Relaxed structures: Fm-3m HfN(100) on I41/amd Mo2N(001)

9 cells of HfN(100) on 5 of Mo2N(001), with [01-1] along [120]; the film is strained by −0.6% and −0.6% in the plane and +0.4% along its normal. The learned potential PET-MAD placed the film on the substrate, for up to three pairs of terminations. DFT then relaxed up to 6 Å on each side of the interface, with the rest of the substrate held and the rest of the film rigid, and the same atoms of each slab alone.

The interface (54 Hf, 60 Mo and 84 N atoms), relaxed in r2SCAN+rVV10:
198
Lattice="4.2552 8.5105 0 -8.5105 4.2552 0 0 0 38.4" pbc="T T F"
N -0.026 2.052 7.163
N -4.282 6.308 7.163
N -0.026 6.307 7.163
N -4.282 10.563 7.163
N -0.026 10.563 7.163
Mo -2.152 2.256 7.458
Mo -4.269 4.224 7.505
Mo -0.014 4.224 7.505
Mo -6.408 6.511 7.458
Mo -2.152 6.511 7.458
Mo 2.103 6.511 7.458
Mo -4.269 8.479 7.505
Mo -0.014 8.479 7.505
Mo -2.152 10.767 7.458
Mo -4.269 12.735 7.505
Mo -6.407 4.263 9.215
Mo -2.151 4.263 9.215
Mo 2.104 4.263 9.215
Mo -2.151 8.518 9.215
Mo 2.104 8.518 9.215
Mo -0.029 2.08 9.332
Mo -4.285 6.335 9.332
Mo -0.03 6.335 9.332
Mo -4.285 10.59 9.332
Mo -0.029 10.59 9.332
N -2.166 2.107 9.455
N -6.421 6.362 9.455
N -2.166 6.362 9.455
N 2.089 6.362 9.455
N -2.166 10.617 9.455
Mo -0.034 0.022 11.259
N -6.433 4.256 11.341
Mo -4.289 4.277 11.259
N -2.178 4.256 11.341
Mo -0.034 4.277 11.259
N 2.077 4.256 11.341
Mo -4.289 8.533 11.259
N -2.178 8.511 11.341
Mo -0.034 8.533 11.259
N 2.077 8.511 11.341
Mo -2.111 2.131 11.525
Mo -6.366 6.386 11.525
Mo -2.111 6.386 11.525
Mo 2.145 6.386 11.525
Mo -2.11 10.641 11.525
Mo -0.03 2.134 13.105
Mo -4.249 6.38 13.102
Mo -4.266 10.642 13.12
Mo -0.014 6.39 13.213
Mo -0.012 10.631 13.21
N 0.008 4.271 13.35
N -4.231 8.518 13.346
N 4.254 8.507 13.345
Mo -6.383 4.208 13.441
N -4.241 4.244 13.351
Mo -6.361 8.546 13.44
Mo -2.094 8.517 13.444
N 0.01 8.51 13.439
Mo 2.108 8.497 13.447
Mo -2.12 4.252 13.456
N -0.025 2.112 15.129
N -4.24 6.392 15.129
Mo -6.389 6.378 15.158
N -4.261 10.635 15.152
N 0.01 10.605 15.345
Mo -2.098 2.063 15.386
Mo -2.162 6.446 15.377
N -0.011 6.41 15.36
Mo 2.116 6.467 15.422
Mo 4.237 8.506 15.449
Mo -2.121 10.588 15.395
Mo -4.262 4.201 15.456
Mo 0.045 4.313 15.456
Mo -4.179 8.513 15.451
Mo 0.035 8.508 15.622
Mo -6.408 4.331 17.115
Mo -2.107 4.259 17.101
Mo -6.301 8.452 17.105
Mo 0.121 2.232 17.158
Mo -4.294 6.282 17.162
N -6.344 6.393 17.217
Mo -4.215 10.648 17.217
N -2.077 2.275 17.509
N -2.097 6.242 17.511
Mo 0.294 6.385 17.478
Mo -2.116 8.317 17.521
Mo 2.189 8.709 17.521
Mo -0.221 10.641 17.473
N -2.241 10.681 17.539
N 2.322 6.35 17.559
Hf -2.699 2.86 19.62
Hf -1.479 5.667 19.622
Hf 2.883 7.023 19.714
Hf 0.039 8.519 19.681
Hf -2.797 10.015 19.706
Hf 1.353 4.205 19.825
Hf -5.531 4.325 19.828
Hf 0.103 1.301 19.877
N 0.672 6.35 19.87
Hf -4.28 7.23 19.877
N -2.121 7.858 19.875
N 2.2 9.179 19.874
N -0.594 10.689 19.865
N -0.656 3.533 20.038
N -3.521 4.998 20.035
N -4.955 9.22 20.047
N -3.472 12.077 20.048
N -6.343 6.393 20.084
N 0.04 8.52 22.014
N 0.042 1.419 22.125
N -2.789 2.831 22.06
N -5.626 4.267 22.123
N 1.451 4.262 22.123
N -1.388 5.698 22.059
Hf 0.707 6.389 22.148
N -4.219 7.111 22.124
N 2.854 7.098 22.064
Hf -2.078 7.833 22.148
Hf 2.158 9.207 22.148
N -2.776 9.942 22.062
Hf -0.629 10.649 22.147
Hf -0.693 3.551 22.196
Hf -3.483 4.979 22.196
Hf -6.344 6.392 22.224
Hf -4.936 9.252 22.208
Hf -3.495 12.043 22.208
Hf 0.031 1.425 24.414
Hf -2.797 2.844 24.408
Hf -5.631 4.254 24.416
Hf 1.454 4.274 24.417
Hf -1.38 5.684 24.408
N 0.748 6.396 24.434
Hf -4.207 7.104 24.413
Hf 2.876 7.098 24.403
N -2.086 7.811 24.433
Hf 0.039 8.52 24.376
N 2.163 9.228 24.432
Hf -2.796 9.942 24.404
N -0.669 10.644 24.433
N -0.673 3.556 24.469
N -3.505 4.972 24.469
N -6.343 6.392 24.489
N -4.926 9.226 24.473
N -3.506 12.068 24.473
N 0.04 1.428 26.678
N -2.797 2.846 26.678
Hf -0.67 3.555 26.678
N -5.634 4.264 26.678
N 1.458 4.264 26.678
Hf -3.507 4.974 26.678
N -1.379 5.683 26.678
Hf -6.343 6.392 26.678
Hf 0.749 6.392 26.678
N -4.216 7.101 26.678
N 2.876 7.101 26.678
Hf -2.088 7.81 26.678
N 0.039 8.52 26.678
Hf -4.925 9.229 26.678
Hf 2.167 9.229 26.678
N -2.797 9.938 26.678
Hf -0.67 10.647 26.678
Hf -3.507 12.066 26.678
Hf 0.04 1.427 28.934
Hf -2.797 2.845 28.934
Hf -5.634 4.264 28.934
Hf 1.458 4.264 28.934
Hf -1.379 5.682 28.934
Hf -4.216 7.101 28.934
Hf 2.876 7.101 28.934
Hf 0.04 8.519 28.934
Hf -2.797 9.938 28.934
N -0.668 3.554 28.951
N -3.505 4.973 28.951
N -6.342 6.391 28.951
N 0.75 6.391 28.951
N -2.087 7.809 28.951
N -4.923 9.228 28.951
N 2.169 9.228 28.951
N -0.668 10.646 28.951
N -3.505 12.065 28.951
Hf -0.667 3.555 31.097
Hf -3.504 4.974 31.097
Hf -6.341 6.392 31.097
Hf 0.751 6.392 31.097
Hf -2.086 7.81 31.097
Hf -4.923 9.229 31.097
Hf 2.169 9.229 31.097
Hf -0.667 10.647 31.097
Hf -3.504 12.066 31.097
N 0.042 1.427 31.304
N -2.795 2.845 31.304
N -5.632 4.264 31.304
N 1.46 4.264 31.304
N -1.376 5.682 31.304
N -4.213 7.101 31.304
N 2.879 7.1 31.304
N 0.042 8.519 31.304
N -2.795 9.937 31.304

The strained slab of Fm-3m HfN(100) alone (54 Hf and 54 N atoms), relaxed in r2SCAN+rVV10:
108
Lattice="4.2552 8.5105 0 -8.5105 4.2552 0 0 0 25.6" pbc="T T F"
N -0.647 3.569 7.103
N -3.484 4.987 7.103
N -6.321 6.405 7.103
N 0.771 6.406 7.103
N -2.066 7.824 7.103
N -4.903 9.242 7.102
N 2.189 9.242 7.103
N -0.647 10.661 7.103
N -3.484 12.079 7.103
Hf 0.062 1.441 7.291
Hf -2.775 2.86 7.292
Hf -5.612 4.278 7.291
Hf 1.48 4.278 7.291
Hf -1.357 5.696 7.292
Hf -4.194 7.115 7.292
Hf 2.898 7.115 7.292
Hf 0.062 8.533 7.292
Hf -2.775 9.952 7.292
N 0.062 1.441 9.381
N -2.775 2.86 9.381
N -5.612 4.278 9.381
N 1.48 4.278 9.381
N -1.357 5.697 9.381
N -4.194 7.115 9.381
N 2.898 7.115 9.382
N 0.062 8.533 9.381
N -2.775 9.952 9.382
Hf -0.648 3.569 9.488
Hf -3.484 4.987 9.488
Hf -6.321 6.406 9.488
Hf 0.771 6.406 9.488
Hf -2.066 7.824 9.488
Hf -4.903 9.243 9.488
Hf 2.189 9.243 9.488
Hf -0.647 10.661 9.488
Hf -3.484 12.079 9.488
Hf 0.062 1.442 11.622
Hf -2.775 2.86 11.622
Hf -5.611 4.279 11.622
Hf 1.481 4.278 11.622
Hf -1.356 5.697 11.622
Hf -4.193 7.115 11.622
Hf 2.899 7.115 11.622
Hf 0.062 8.534 11.622
Hf -2.775 9.952 11.622
N -0.647 3.569 11.741
N -3.484 4.988 11.741
N -6.321 6.406 11.741
N 0.771 6.406 11.741
N -2.066 7.824 11.741
N -4.902 9.243 11.741
N 2.19 9.243 11.741
N -0.647 10.661 11.741
N -3.484 12.08 11.741
N 0.062 1.442 13.926
N -2.775 2.86 13.926
Hf -0.647 3.569 13.926
N -5.612 4.279 13.926
N 1.481 4.278 13.926
Hf -3.484 4.988 13.926
N -1.356 5.697 13.926
Hf -6.321 6.406 13.926
Hf 0.771 6.406 13.926
N -4.193 7.115 13.926
N 2.899 7.115 13.926
Hf -2.065 7.825 13.926
N 0.062 8.534 13.926
Hf -4.902 9.243 13.926
Hf 2.19 9.243 13.926
N -2.775 9.952 13.926
Hf -0.647 10.661 13.926
Hf -3.484 12.08 13.926
Hf 0.062 1.441 16.182
Hf -2.775 2.86 16.182
N -0.645 3.568 16.2
Hf -5.612 4.278 16.182
Hf 1.481 4.278 16.182
N -3.482 4.987 16.2
Hf -1.356 5.696 16.182
N -6.319 6.405 16.2
N 0.773 6.405 16.2
Hf -4.193 7.115 16.182
Hf 2.899 7.115 16.182
N -2.064 7.823 16.2
Hf 0.062 8.533 16.182
N -4.901 9.242 16.2
N 2.191 9.242 16.2
Hf -2.775 9.952 16.182
N -0.645 10.66 16.2
N -3.482 12.079 16.2
Hf -0.645 3.569 18.345
Hf -3.482 4.988 18.345
Hf -6.318 6.406 18.345
Hf 0.774 6.406 18.345
Hf -2.063 7.824 18.345
Hf -4.9 9.243 18.345
Hf 2.192 9.243 18.345
Hf -0.645 10.661 18.345
Hf -3.482 12.08 18.345
N 0.065 1.441 18.553
N -2.772 2.859 18.553
N -5.609 4.278 18.553
N 1.483 4.278 18.553
N -1.354 5.696 18.553
N -4.191 7.115 18.553
N 2.902 7.115 18.553
N 0.065 8.533 18.553
N -2.772 9.951 18.553
